Relaxed structures: GaN/In0.1875Al0.125Ga0.6875N on GaN(10−10)

Each layer is strained to the substrate's lattice, and an alloy is one quasirandom cell.

A superlattice of the two layers (Al4Ga54In6N64), relaxed in r2SCAN:
128
Lattice="10.362 0 0 0 6.364 0 0 0 22.3802" pbc="T T T"
Ga 3.92 1.587 0.92
N 5.858 1.592 0.907
N 0.663 4.772 0.873
Ga 3.867 4.774 0.869
N 5.811 4.771 0.884
Ga 9.057 4.752 0.919
Ga 9.013 1.612 0.959
N 0.589 1.594 1.06
N 3.236 3.183 1.809
Ga 6.469 3.193 1.828
N 8.417 6.348 1.838
N 3.234 6.361 1.816
Ga 6.47 6.351 1.82
Ga 1.281 3.199 1.87
N 8.412 3.199 1.883
Ga 1.279 6.349 1.863
N 0.65 3.194 3.704
Ga 3.876 3.182 3.659
N 5.825 3.182 3.667
Ga 9.059 3.186 3.702
N 0.647 6.352 3.699
Ga 3.877 6.362 3.66
N 5.83 6.362 3.663
Ga 9.056 6.36 3.68
Ga 1.287 1.59 4.604
N 3.241 1.59 4.588
Ga 6.466 1.59 4.592
N 8.42 1.587 4.605
Ga 1.29 4.774 4.619
N 3.241 4.772 4.578
Ga 6.467 4.772 4.592
N 8.416 4.776 4.609
N 0.652 1.591 6.447
Ga 3.877 1.591 6.437
N 5.83 1.591 6.437
Ga 9.059 1.591 6.443
N 0.645 4.773 6.447
Ga 3.884 4.772 6.41
N 5.833 4.772 6.434
Ga 9.056 4.774 6.44
N 3.242 3.198 7.343
N 3.243 6.347 7.341
N 8.417 -0.001 7.353
Ga 1.289 3.187 7.363
Ga 6.468 3.184 7.363
N 8.42 3.183 7.362
Ga 1.291 6.358 7.361
Ga 6.467 6.362 7.36
N 0.645 3.204 9.199
Ga 3.879 3.205 9.181
N 5.834 3.183 9.212
Ga 9.058 3.197 9.2
N 0.648 6.343 9.195
Ga 3.877 6.338 9.18
N 5.83 6.362 9.205
Ga 9.061 6.352 9.181
N 3.187 1.59 9.969
Ga 1.256 1.591 10.083
Ga 6.508 1.587 10.113
N 8.453 1.581 10.095
Ga 1.303 4.774 10.145
N 8.406 4.788 10.12
N 3.268 4.77 10.212
Ga 6.451 4.777 10.155
N 0.679 1.597 11.941
Ga 9.063 1.581 11.941
Ga 9.065 4.79 11.947
In 3.872 1.576 11.958
N 5.979 1.574 11.974
N 0.648 4.771 11.984
Al 3.867 4.77 12.036
N 5.769 4.787 11.998
N 8.38 3.192 12.756
Ga 1.259 0.007 12.915
Ga 1.328 3.181 12.892
Ga 6.454 3.195 12.908
Ga 6.501 6.349 12.936
N 8.45 6.362 12.933
N 3.273 3.292 13.023
N 3.199 6.238 12.992
N 0.595 0.128 14.726
N 0.757 3.068 14.709
Ga 3.914 0.004 14.794
N 5.855 0.005 14.784
Ga 9.023 0.03 14.81
Al 3.916 3.173 14.8
N 5.828 3.172 14.786
In 9.026 3.153 14.752
Ga 1.349 1.587 15.746
N 3.398 4.737 15.65
In 1.293 4.795 15.74
Ga 6.47 4.78 15.746
N 8.335 1.506 15.836
N 3.322 1.619 15.8
Ga 6.411 1.582 15.782
N 8.417 4.86 15.806
N 0.658 1.59 17.599
N 5.751 1.601 17.636
Ga 9.063 1.586 17.616
N 5.999 4.759 17.631
Al 3.856 1.591 17.661
N 0.624 4.785 17.743
In 3.897 4.758 17.683
Ga 9.021 4.782 17.651
N 8.378 0.025 18.488
Ga 1.311 0.025 18.593
Ga 6.456 0.025 18.566
Ga 1.242 3.169 18.607
Ga 6.501 3.152 18.58
N 8.445 3.162 18.6
N 3.259 0.137 18.688
N 3.184 3.033 18.657
N 5.845 3.183 20.422
N 0.588 3.275 20.419
N 0.753 6.29 20.412
N 5.819 6.357 20.438
Al 3.912 0.013 20.467
Ga 3.908 3.162 20.46
Ga 9.014 3.193 20.482
In 9.022 6.355 20.477
N 3.446 1.553 21.431
Ga 6.424 1.602 21.415
Ga 1.332 4.767 21.395
N 3.295 4.799 21.364
Ga 6.422 4.758 21.409
In 1.333 1.62 21.473
N 8.368 1.695 21.513
N 8.343 4.669 21.51
